Relaxed structures from a DFT study of interstitial H in amorphous In-Zn oxide (In:Zn = 2:1)

They can include metastable forms and reference structures, such as a clean host or a free molecule. Learned potentials proposed many of the starting structures, and made any amorphous part.

A periodic cell (HIn48O96Zn24, charge -1), relaxed in r2SCAN:
169
Lattice="13.0218 0 0 0 13.0218 0 0 0 13.0218" pbc="T T T"
O 8.582 2.407 0.014
H 7.27 12.421 0.185
O 2.778 1.093 0.302
O 3.563 4.857 0.271
In 0.023 7.515 0.307
O 5.058 2.401 0.37
O 2.182 7.607 0.399
O 2.749 10.737 0.458
O 10.962 8.014 0.627
Zn 3.584 9.007 0.676
Zn 12.835 4.58 0.769
Zn 9.902 6.332 0.883
O 0.612 12.703 0.919
Zn 7.315 8.803 0.998
O 5.07 12.491 1.008
In 6.895 2.941 1.075
In 3.169 3.009 1.147
O 10.87 4.323 1.137
In 5.832 6.081 1.056
In 8.566 11.783 1.188
O 0.972 3.138 1.255
O 5.419 9.429 1.311
O 10.358 13.016 1.393
O 7.795 6.947 1.483
O 11.828 10.396 1.465
In 2.931 12.423 1.663
O 0.385 6.185 1.923
O 8.652 9.84 2.031
In 2.444 6.692 2.326
In 12.34 12.156 2.425
O 6.247 4.436 2.531
In 10.635 8.964 2.482
O 4.526 6.68 2.641
O 6.99 1.728 2.813
O 2.787 8.836 2.811
O 10.416 6.486 2.876
O 3 4.015 2.977
In 5.857 12.878 3.119
Zn 9.533 0.602 3.196
In 10.437 4.202 3.16
O 8.04 12.302 3.198
O 3.765 0.282 3.312
In 4.885 8.891 3.288
O 1.263 11.636 3.334
In 8.444 6.828 3.651
O 12.439 8.619 3.66
O 0.855 1.399 3.803
In 1.214 3.428 3.848
In 4.663 4.853 3.834
In 12.598 6.511 3.865
O 6.864 8.157 3.943
O 5.741 10.779 3.85
O 10.241 2.268 4.004
In 1.272 9.698 3.979
O 11.228 12.779 4.021
O 12.33 4.416 4.092
O 8.62 4.748 4.065
In 7.888 10.253 4.181
In 7.251 3.184 4.259
O 1.723 6.451 4.272
O 9.602 8.776 4.327
Zn 2.25 0.065 4.545
Zn 12.112 1.455 4.487
O 5.376 3.417 5.315
O 4.33 8.815 5.408
O 5.841 12.949 5.402
O 4.772 6.146 5.458
In 11.358 8.774 5.624
O 8.933 11.445 5.676
Zn 10.881 11.875 5.729
O 7.988 1.988 5.825
O 1.494 4.097 5.798
O 11.641 6.67 5.832
In 2.811 7.31 5.825
In 6.206 7.809 5.937
O 1.314 8.784 5.85
O 12.294 10.587 5.868
In 4.904 10.962 5.886
O 2.98 1.244 6.035
Zn 4.892 1.544 5.986
O 2.804 11.468 5.98
Zn 7.676 13.015 6.09
O 12.211 2.404 6.228
In 10.047 2.356 6.261
O 6.827 9.829 6.29
O 7.939 6.678 6.431
In 12.553 4.596 6.49
Zn 9.863 6.451 6.841
O 10.627 0.354 6.892
Zn 2.09 2.692 6.91
O 10.423 4.418 6.947
In 4.819 4.813 7.051
In 1.096 10.448 7.114
O 10.021 8.753 7.259
Zn 2.758 12.896 7.391
Zn 12.632 0.987 7.499
In 8.506 10.416 7.495
Zn 7.31 2.667 7.644
O 3.075 6.191 7.603
O 5.72 1.591 7.822
O 0.848 12.482 7.799
O 3.629 3.458 8.048
O 5.588 7.503 7.991
O 5.037 11.074 8.121
O 7.75 12.499 8.053
O 9.121 2.267 8.249
O 6.559 4.446 8.151
O 0.323 5.107 8.335
O 1.162 2.18 8.544
In 7.34 6.411 8.515
O 2.455 9.371 8.568
Zn 5.862 9.398 8.611
In 9.71 0.21 8.829
O 9.438 6.221 8.903
O 12.736 10.255 8.859
In 9.749 4.124 8.982
In 10.965 9.164 9.045
O 3.571 0 9.128
In 2.261 4.642 9.123
In 3.646 7.516 9.098
O 9.861 11.061 9.136
In 5.883 12.845 9.051
O 7.649 9.453 9.172
O 11.754 0.806 9.333
Zn 4.94 2.559 9.312
O 12.245 7.644 9.681
In 3.602 10.903 9.839
In 0.057 12.202 9.807
Zn 2.459 1.424 9.888
In 0.899 8.922 10.052
In 12.777 2.498 10.192
O 4.644 8.988 10.219
O 11.305 4.028 10.343
O 3.997 5.404 10.285
In 12.724 5.71 10.267
O 1.921 7.109 10.383
O 6.208 1.284 10.587
O 8.518 3.658 10.614
O 7.294 6.865 10.578
O 1.681 10.979 10.665
O 9.177 0.443 10.832
O 1.114 4.059 10.777
Zn 9.381 7.059 10.758
In 8.488 10.423 10.79
O 3.821 2.429 10.882
O 9.982 8.863 10.923
O 0.975 0.85 11.004
Zn 7.926 1.864 11.195
O 5.005 11.84 11.193
Zn 6.051 8.178 11.361
Zn 7.639 5.158 11.455
O 12.089 11.722 11.665
Zn 4.659 3.981 11.784
In 3.096 6.373 11.966
O 0.103 9.187 12.093
In 4.702 0.742 12.159
O 11.717 2.01 12.236
O 9.456 5.715 12.155
O 7.059 9.669 12.205
In 10.618 0.157 12.285
In 10.166 3.645 12.252
O 12.601 5.815 12.323
O 9.549 11.191 12.416
In 11.117 9.839 12.48
In 0.926 11.082 12.623
O 6.345 4.594 12.68
O 4.861 7.351 12.666
Zn 5.677 10.981 12.935
In 0.683 1.513 12.986

A periodic cell (HIn48O96Zn24, charge -1), relaxed in HSE06:
169
Lattice="13.0218 0 0 0 13.0218 0 0 0 13.0218" pbc="T T T"
O 8.55 2.519 0.106
O 3.548 4.848 0.244
H 7.31 12.365 0.178
O 2.786 1.053 0.295
O 5.042 2.384 0.43
In 0.052 7.629 0.432
Zn 3.665 8.969 0.396
O 2.759 10.701 0.424
O 2.161 7.677 0.485
O 11.021 7.977 0.61
Zn 12.962 4.671 0.842
In 5.462 6.085 0.805
Zn 10.039 6.29 0.824
Zn 7.233 8.828 0.946
O 0.574 12.67 0.912
O 5.115 12.504 0.959
In 3.179 2.977 1.149
In 6.835 3.037 1.103
O 11.002 4.392 1.145
O 7.399 6.911 1.122
O 1.031 3.145 1.2
In 8.604 11.725 1.19
O 5.353 9.422 1.281
O 10.373 12.985 1.369
O 11.716 10.323 1.51
In 3.018 12.369 1.594
O 8.592 9.775 1.991
O 0.375 6.276 2.053
In 2.402 6.947 2.434
In 12.299 12.072 2.406
O 6.325 4.638 2.533
In 10.544 8.828 2.523
O 4.45 6.676 2.583
O 6.834 1.781 2.813
O 9.973 6.572 2.75
O 3.105 3.812 3.044
O 2.778 8.928 3.047
In 7.875 6.365 3.097
In 5.886 12.855 3.106
Zn 9.602 0.605 3.174
In 10.471 4.267 3.18
O 8.075 12.341 3.161
O 3.786 0.107 3.298
In 4.918 8.9 3.269
O 1.173 11.661 3.363
O 12.46 8.563 3.696
O 0.879 1.476 3.795
In 4.658 4.88 3.807
O 5.839 10.748 3.84
In 1.266 3.472 3.9
O 6.861 7.988 3.886
O 10.283 2.298 3.988
O 8.595 4.609 4.01
O 11.257 12.791 4.013
O 12.349 4.489 4.102
In 12.815 6.549 4.09
In 1.216 9.794 4.125
In 7.959 10.301 4.2
In 7.246 3.086 4.317
Zn 12.133 1.474 4.449
O 1.882 6.363 4.361
O 9.769 9.225 4.373
Zn 2.226 0.076 4.474
O 5.392 3.421 5.306
O 4.82 6.134 5.441
O 4.445 8.807 5.427
O 5.843 12.934 5.386
In 11.355 8.813 5.653
O 8.915 11.54 5.74
Zn 10.886 11.876 5.713
O 8.024 1.969 5.877
O 1.451 4.081 5.854
O 11.618 6.697 5.862
In 2.917 7.383 5.874
In 6.321 7.768 5.924
O 1.321 8.732 5.909
O 12.361 10.597 5.87
In 4.935 10.937 5.865
O 2.982 1.202 5.995
Zn 4.893 1.533 5.991
O 2.807 11.389 5.967
O 12.209 2.387 6.224
O 6.91 9.791 6.245
Zn 7.64 13.019 6.169
In 10.072 2.325 6.285
In 12.525 4.546 6.541
O 7.903 6.576 6.579
Zn 9.828 6.426 6.843
O 10.664 0.342 6.939
Zn 2.102 2.632 6.888
O 10.436 4.39 6.981
In 4.837 4.822 7.028
In 1.104 10.422 7.165
O 10.038 8.78 7.294
Zn 2.762 12.837 7.338
Zn 12.622 0.969 7.516
In 8.522 10.434 7.507
O 3.12 6.211 7.611
Zn 7.334 2.647 7.701
O 5.737 1.563 7.817
O 0.855 12.469 7.818
O 3.634 3.457 7.99
O 5.591 7.47 7.999
O 5.069 11.082 8.071
O 7.75 12.515 8.133
O 9.156 2.284 8.281
O 6.47 4.379 8.258
O 0.302 5.161 8.331
O 1.158 2.201 8.54
In 7.301 6.346 8.586
O 2.437 9.399 8.585
Zn 5.867 9.38 8.558
In 9.719 0.216 8.868
O 9.423 6.176 8.939
O 12.712 10.257 8.885
In 9.808 4.117 9.04
In 2.234 4.628 9.005
In 10.951 9.172 9.082
In 5.868 12.845 9.086
O 3.563 13.009 9.079
In 3.675 7.455 9.195
O 7.649 9.466 9.154
O 9.854 11.07 9.171
Zn 4.98 2.607 9.269
O 11.772 0.827 9.366
O 12.204 7.658 9.785
In 3.6 10.906 9.777
In 0.064 12.217 9.811
Zn 2.47 1.41 9.861
In 0.879 8.96 10.069
In 12.81 2.508 10.217
O 4.652 9.031 10.151
O 3.832 5.421 10.305
In 12.773 5.745 10.285
O 1.88 7.176 10.331
O 11.374 4.075 10.41
O 6.241 1.308 10.601
O 7.287 6.836 10.625
O 8.592 3.661 10.677
O 1.162 4.076 10.71
Zn 9.375 7.055 10.742
O 1.69 11.009 10.65
O 3.851 2.415 10.84
In 8.479 10.39 10.786
O 9.237 0.523 10.87
O 0.986 0.877 11.017
O 9.97 8.859 10.952
O 5 11.893 11.125
Zn 7.941 1.888 11.255
Zn 5.998 8.163 11.325
Zn 4.572 4.055 11.65
Zn 7.694 5.154 11.563
O 12.1 11.722 11.657
In 2.626 6.202 11.996
In 4.735 0.788 12.14
O 9.553 5.696 12.14
O 0.107 9.231 12.123
O 7.002 9.677 12.142
In 10.656 0.13 12.283
O 11.728 2.004 12.27
In 10.198 3.599 12.3
O 0.236 5.908 12.35
O 4.577 7.39 12.446
O 9.552 11.18 12.389
In 11.116 9.84 12.505
O 6.244 4.57 12.592
In 0.955 11.11 12.593
Zn 5.714 11.03 12.864
In 0.693 1.484 13.015

A periodic cell (HIn48O96Zn24, charge -1), relaxed in r2SCAN:
169
Lattice="13.0218 0 0 0 13.0218 0 0 0 13.0218" pbc="T T T"
O 3.574 4.745 0.152
O 2.645 1.077 0.349
In 12.988 7.569 0.286
O 2.173 7.651 0.41
O 10.888 7.996 0.602
O 2.552 10.961 0.578
O 5.027 2.01 0.776
Zn 12.815 4.647 0.79
Zn 3.25 9.231 0.887
O 0.354 12.821 0.929
In 5.828 5.87 1.042
Zn 9.731 6.359 0.954
Zn 7.249 8.625 1.039
O 6.419 12.302 0.974
In 6.907 2.76 1.057
In 3.165 2.996 1.144
O 10.862 4.374 1.134
O 5.191 9.336 1.234
O 0.936 3.181 1.255
In 8.431 11.694 1.252
O 10.171 0.02 1.372
O 7.741 6.803 1.531
O 11.654 10.39 1.46
O 0.361 6.249 1.908
In 2.392 12.577 1.859
O 8.559 9.725 2.038
In 2.421 6.694 2.338
In 12.058 12.16 2.374
O 6.174 4.264 2.502
In 10.555 8.886 2.488
O 4.506 6.62 2.619
O 7.349 1.657 2.823
O 2.974 4.071 2.939
O 10.385 6.519 2.937
O 2.708 8.856 2.857
In 5.969 12.787 3.072
O 3.831 0.073 3.206
Zn 9.348 0.75 3.163
In 10.439 4.231 3.155
In 4.87 8.8 3.24
O 1.062 11.68 3.337
O 8.104 12.197 3.291
O 12.42 8.643 3.633
O 0.98 1.411 3.803
O 5.736 10.695 3.766
In 1.224 3.47 3.86
In 4.655 4.822 3.863
In 12.588 6.536 3.854
In 8.481 6.821 3.941
O 6.84 8.129 3.923
O 10.306 2.312 3.979
In 1.2 9.759 4.036
O 11.146 12.864 4.015
O 12.353 4.441 4.069
O 8.616 4.719 4.069
In 7.888 10.211 4.211
In 7.269 3.163 4.262
O 1.704 6.436 4.275
Zn 12.173 1.45 4.426
O 9.616 8.796 4.381
Zn 2.353 0.1 4.618
O 5.403 3.394 5.294
O 5.85 12.909 5.322
O 4.281 8.786 5.356
O 4.762 6.098 5.501
In 11.43 8.803 5.618
In 4.859 10.934 5.711
O 8.96 11.406 5.707
Zn 10.877 11.873 5.67
O 8.037 1.957 5.805
O 1.538 4.112 5.81
O 11.718 6.691 5.826
In 2.787 7.262 5.837
O 12.363 10.632 5.798
In 6.148 7.804 5.907
O 1.312 8.784 5.887
O 2.792 11.499 5.926
Zn 4.989 1.528 6.029
O 3.065 1.238 6.073
Zn 7.636 0 6.153
In 10.089 2.372 6.211
O 12.258 2.425 6.165
O 8.053 6.815 6.235
O 6.779 9.842 6.276
In 12.585 4.611 6.47
O 10.715 0.366 6.837
Zn 2.159 2.705 6.909
O 10.459 4.456 6.908
Zn 9.958 6.517 6.853
In 4.91 4.771 7.14
In 1.107 10.465 7.138
O 10.133 8.709 7.248
Zn 12.665 1.002 7.446
Zn 2.789 12.895 7.431
In 8.562 10.338 7.456
O 3.083 6.216 7.641
Zn 7.361 2.748 7.656
O 5.866 1.616 7.754
O 0.868 12.494 7.805
O 5.565 7.527 7.948
O 6.801 4.646 7.981
O 4.986 11.076 8.001
H 5.615 11.821 8.018
O 7.784 12.446 8.044
O 3.665 3.414 8.077
O 9.191 2.288 8.215
O 0.345 5.161 8.313
O 1.119 2.193 8.504
In 7.452 6.662 8.466
Zn 5.939 9.425 8.568
O 2.5 9.499 8.613
In 9.762 0.18 8.717
In 9.737 4.185 8.917
O 9.513 6.295 8.886
O 7.768 9.03 8.942
O 12.737 10.27 8.858
In 2.28 4.644 9.073
In 3.65 7.605 9.085
In 10.974 9.152 9.077
O 9.857 11.003 9.096
O 3.519 0.068 9.197
O 11.73 0.817 9.297
Zn 4.834 1.87 9.264
O 12.284 7.687 9.756
In 13.016 12.218 9.791
Zn 2.333 1.474 9.922
In 3.623 11.032 9.921
In 12.704 2.529 10.138
In 0.912 9.003 10.111
In 7.004 12.48 10.124
In 12.746 5.727 10.245
O 4.735 9.095 10.169
O 11.288 4.097 10.311
O 3.951 5.436 10.254
O 1.994 7.246 10.427
O 8.527 3.759 10.563
O 7.302 6.832 10.571
O 9.015 0.5 10.692
O 1.111 4.027 10.724
In 8.318 10.21 10.739
O 1.64 11.051 10.699
O 6.207 1.239 10.789
Zn 9.377 7.022 10.794
O 3.824 2.351 10.902
O 9.939 8.853 10.944
O 0.871 0.876 11.028
Zn 7.898 2.075 11.159
Zn 6.002 8.085 11.357
Zn 4.609 4.039 11.535
Zn 7.543 5.159 11.468
O 4.742 11.817 11.572
O 11.923 11.769 11.642
In 3.099 6.399 11.996
O 0.021 9.281 12.137
In 4.567 0.77 12.209
O 11.59 2.023 12.177
In 10.166 3.714 12.241
O 9.38 5.715 12.202
In 10.401 0.207 12.267
O 12.685 5.841 12.298
O 7.038 9.464 12.292
O 9.329 11.247 12.423
In 10.969 9.897 12.501
O 6.291 4.31 12.608
O 4.986 7.071 12.594
In 0.779 11.214 12.598
In 0.548 1.621 12.965
O 8.636 2.368 12.986
Zn 5.646 10.796 12.987

A periodic cell (HIn48O96Zn24, charge -1), relaxed in HSE06:
169
Lattice="13.0218 0 0 0 13.0218 0 0 0 13.0218" pbc="T T T"
O 3.52 4.733 0.13
In 12.988 7.565 0.275
O 2.63 1.07 0.364
O 2.168 7.666 0.418
O 10.896 7.99 0.608
O 2.514 10.955 0.598
O 5.004 2.024 0.735
Zn 12.817 4.659 0.799
Zn 9.705 6.363 0.946
Zn 3.256 9.245 0.901
O 0.337 12.811 0.921
In 5.826 5.885 1.04
Zn 7.249 8.64 1.05
O 6.452 12.274 1.001
In 6.865 2.778 1.065
In 3.141 2.995 1.133
O 10.861 4.377 1.134
O 0.928 3.172 1.22
O 5.191 9.343 1.255
In 8.455 11.685 1.266
O 10.169 0.017 1.353
O 7.723 6.807 1.491
O 11.611 10.384 1.477
O 0.364 6.276 1.911
In 2.378 12.57 1.859
O 8.566 9.725 2.055
In 2.41 6.753 2.345
In 12.057 12.142 2.368
O 6.164 4.282 2.492
In 10.553 8.863 2.493
O 4.483 6.61 2.612
O 7.31 1.664 2.82
O 10.362 6.526 2.942
O 2.721 8.873 2.878
O 2.993 3.982 2.966
Zn 9.361 0.754 3.149
In 10.443 4.233 3.148
In 5.986 12.765 3.078
O 3.84 0.028 3.185
In 4.888 8.799 3.249
O 1.043 11.659 3.315
O 8.12 12.2 3.299
O 12.42 8.632 3.644
O 0.986 1.416 3.812
In 4.646 4.818 3.847
O 5.765 10.682 3.79
In 1.227 3.463 3.876
In 12.602 6.532 3.86
O 6.848 8.103 3.93
O 10.305 2.32 3.971
O 12.36 4.444 4.036
O 8.614 4.711 4.04
In 8.492 6.812 3.978
In 1.19 9.759 4.032
O 11.161 12.861 4
In 7.9 10.212 4.219
In 7.274 3.161 4.252
O 1.716 6.448 4.273
Zn 12.173 1.45 4.422
O 9.619 8.798 4.381
Zn 2.398 0.117 4.614
O 5.418 3.401 5.271
O 4.306 8.779 5.35
O 5.854 12.903 5.32
O 4.757 6.084 5.493
In 11.412 8.794 5.616
In 4.873 10.929 5.719
O 8.963 11.387 5.719
Zn 10.879 11.878 5.663
O 8.052 1.969 5.794
O 1.503 4.114 5.811
O 11.719 6.689 5.815
In 2.802 7.279 5.823
O 12.348 10.606 5.818
In 6.157 7.8 5.911
O 1.351 8.812 5.875
O 2.818 11.505 5.927
Zn 4.993 1.534 6.015
O 3.07 1.25 6.083
Zn 7.64 0.003 6.154
In 10.093 2.373 6.21
O 12.244 2.428 6.159
O 8.059 6.809 6.226
O 6.787 9.834 6.287
In 12.577 4.609 6.483
O 10.716 0.371 6.836
Zn 2.152 2.717 6.913
O 10.471 4.45 6.926
Zn 9.963 6.517 6.879
In 4.912 4.757 7.113
In 1.106 10.461 7.14
O 10.15 8.697 7.265
Zn 2.783 12.892 7.427
Zn 12.66 1.001 7.452
In 8.569 10.335 7.467
Zn 7.37 2.762 7.639
O 3.079 6.278 7.636
O 5.857 1.66 7.737
O 0.866 12.473 7.803
O 5.578 7.535 7.944
O 6.786 4.658 7.961
O 5.003 11.086 8.005
H 5.64 11.818 8.027
O 7.801 12.462 8.049
O 3.631 3.467 8.056
O 9.199 2.293 8.205
O 0.345 5.197 8.304
O 1.092 2.17 8.487
In 7.434 6.646 8.473
Zn 5.951 9.428 8.569
O 2.496 9.528 8.625
In 9.774 0.18 8.713
In 9.743 4.171 8.93
O 9.485 6.268 8.886
O 12.745 10.264 8.871
O 7.779 9.036 8.95
In 2.282 4.707 9.057
In 3.645 7.643 9.081
In 10.983 9.162 9.084
O 9.869 11.005 9.074
O 3.51 0.066 9.2
O 11.735 0.802 9.306
Zn 4.859 1.801 9.276
O 12.284 7.688 9.774
In 0.007 12.216 9.789
Zn 2.326 1.502 9.909
In 3.623 11.041 9.931
In 12.704 2.522 10.133
In 0.907 9.008 10.12
In 7.064 12.469 10.132
In 12.733 5.718 10.239
O 4.739 9.105 10.16
O 11.292 4.084 10.314
O 3.926 5.458 10.261
O 2.024 7.297 10.441
O 8.53 3.74 10.562
O 7.295 6.816 10.569
O 9.043 0.504 10.699
O 1.106 4.027 10.666
O 1.636 11.054 10.704
O 6.219 1.196 10.79
Zn 9.359 7.025 10.786
In 8.313 10.194 10.754
O 3.838 2.338 10.883
O 9.943 8.856 10.941
O 0.866 0.893 11.027
Zn 7.9 2.061 11.184
Zn 5.992 8.071 11.36
Zn 4.575 4.048 11.536
Zn 7.553 5.142 11.478
O 4.683 11.816 11.612
O 11.932 11.759 11.637
In 3.09 6.412 12.006
O 0.012 9.286 12.15
In 4.544 0.77 12.196
O 11.575 2.011 12.181
O 9.396 5.702 12.187
In 10.425 0.176 12.256
In 10.156 3.699 12.255
O 12.747 5.842 12.286
O 7.031 9.453 12.291
O 9.342 11.228 12.434
In 10.969 9.884 12.511
O 6.265 4.333 12.609
O 4.966 7.076 12.606
In 0.777 11.211 12.592
In 0.534 1.605 12.966
O 8.594 2.42 13.008
Zn 5.663 10.804 12.986

A periodic cell (HIn48O96Zn24, charge -1), relaxed in r2SCAN:
169
Lattice="13.0218 0 0 0 13.0218 0 0 0 13.0218" pbc="T T T"
Zn 5.799 10.796 0.088
O 3.539 4.846 0.213
In 12.991 7.595 0.305
O 2.632 1.155 0.387
O 2.167 7.701 0.43
O 2.693 11.024 0.463
O 10.887 8.021 0.601
O 5.015 2.127 0.724
Zn 12.79 4.66 0.782
Zn 9.808 6.334 0.908
Zn 3.282 9.26 0.887
O 0.4 12.793 0.915
In 6.91 2.799 1.05
Zn 7.304 8.643 1.035
O 6.473 12.338 0.983
O 10.821 4.372 1.121
In 5.841 5.949 1.058
In 3.145 3.06 1.159
O 0.903 3.214 1.319
O 5.227 9.344 1.27
In 8.5 11.749 1.308
O 10.216 0.065 1.401
O 11.606 10.422 1.479
O 7.786 6.83 1.555
In 2.459 12.587 1.825
O 0.36 6.262 1.916
O 8.559 9.767 2.067
In 2.427 6.687 2.335
In 12.11 12.173 2.387
O 6.212 4.321 2.523
In 10.553 8.892 2.491
O 4.516 6.664 2.621
O 7.351 1.689 2.817
O 2.723 8.885 2.844
O 10.414 6.515 2.912
O 2.964 4.141 2.953
In 5.976 12.805 3.105
O 3.853 0.109 3.212
Zn 9.383 0.794 3.169
In 10.454 4.248 3.161
In 4.863 8.837 3.284
O 1.112 11.68 3.309
O 8.113 12.246 3.348
O 12.397 8.661 3.642
O 0.994 1.418 3.829
In 1.215 3.482 3.845
In 4.667 4.857 3.848
In 8.46 6.817 3.824
O 5.739 10.725 3.819
In 12.588 6.557 3.869
O 6.831 8.126 3.936
O 10.323 2.336 4.007
In 1.193 9.755 4.005
O 11.177 12.883 4.022
O 12.35 4.461 4.104
O 8.642 4.747 4.1
In 7.274 3.204 4.242
In 7.882 10.191 4.217
O 1.7 6.483 4.281
O 9.585 8.74 4.374
Zn 12.193 1.465 4.452
Zn 2.366 0.097 4.617
O 5.403 3.423 5.303
O 5.877 12.946 5.349
O 4.292 8.819 5.4
O 4.753 6.151 5.466
In 11.376 8.811 5.629
O 9.007 11.356 5.679
Zn 10.89 11.906 5.68
O 8.024 1.979 5.785
O 1.535 4.111 5.811
O 11.685 6.707 5.846
In 2.773 7.321 5.846
O 12.332 10.634 5.798
In 4.893 10.959 5.819
In 6.165 7.814 5.93
O 1.283 8.808 5.857
Zn 7.773 12.986 5.947
Zn 4.982 1.56 5.964
O 2.792 11.521 5.958
O 3.074 1.253 6.091
In 10.091 2.383 6.23
O 12.271 2.418 6.205
O 7.988 6.75 6.338
O 6.816 9.83 6.268
In 12.58 4.624 6.48
O 10.666 0.373 6.868
Zn 2.137 2.707 6.914
O 10.457 4.447 6.932
Zn 9.919 6.504 6.859
In 4.838 4.854 7.088
In 1.052 10.478 7.106
O 10.075 8.748 7.267
Zn 2.787 12.918 7.442
Zn 12.644 0.993 7.467
In 8.525 10.378 7.476
Zn 7.339 2.721 7.585
O 3.051 6.197 7.613
O 5.757 1.622 7.803
O 0.881 12.504 7.828
O 7.809 12.502 7.893
O 5.561 7.497 7.982
O 5.014 11.054 8.041
O 3.677 3.471 8.082
O 6.647 4.526 8.066
O 9.141 2.297 8.207
O 0.321 5.122 8.347
In 7.394 6.516 8.47
O 2.396 9.36 8.526
O 1.236 2.195 8.578
Zn 5.899 9.411 8.579
In 9.698 0.218 8.774
In 9.736 4.163 8.949
O 9.469 6.273 8.893
O 12.686 10.284 8.854
In 5.985 12.83 8.884
In 2.237 4.601 9.127
In 3.635 7.508 9.116
O 7.705 9.244 9.075
In 10.91 9.183 9.099
O 9.797 11.065 9.152
O 3.637 12.973 9.226
O 11.748 0.848 9.286
Zn 4.923 2.5 9.333
In 3.51 10.842 9.639
O 12.211 7.677 9.738
In 12.992 12.223 9.798
Zn 2.442 1.381 9.966
In 0.842 8.96 10.087
In 12.751 2.516 10.17
O 4.639 9.073 10.198
O 11.283 4.062 10.327
O 3.931 5.471 10.261
In 12.702 5.727 10.272
O 1.927 7.211 10.434
O 7.271 6.827 10.548
O 6.124 1.29 10.568
O 8.49 3.699 10.567
O 1.658 11.003 10.632
O 9.124 0.517 10.746
O 6.537 11.646 10.652
O 1.075 4.057 10.791
Zn 9.326 7.086 10.787
In 8.326 10.426 10.751
O 3.774 2.498 10.931
O 0.923 0.837 11.043
O 9.901 8.911 10.959
Zn 7.864 1.933 11.094
H 6.774 12.449 11.147
Zn 6.029 8.133 11.342
Zn 7.556 5.143 11.448
Zn 4.604 4.128 11.651
O 11.949 11.771 11.655
In 3.089 6.471 12.012
O 0.033 9.303 12.14
In 4.572 0.823 12.173
O 11.641 2.044 12.207
In 10.122 3.681 12.224
O 9.376 5.723 12.161
In 10.449 0.236 12.293
O 12.621 5.878 12.321
O 7.076 9.488 12.294
In 10.974 9.92 12.502
O 9.33 11.289 12.452
O 6.296 4.401 12.649
O 4.992 7.128 12.583
In 0.849 11.226 12.554
In 0.566 1.633 12.998
O 8.593 2.337 12.95
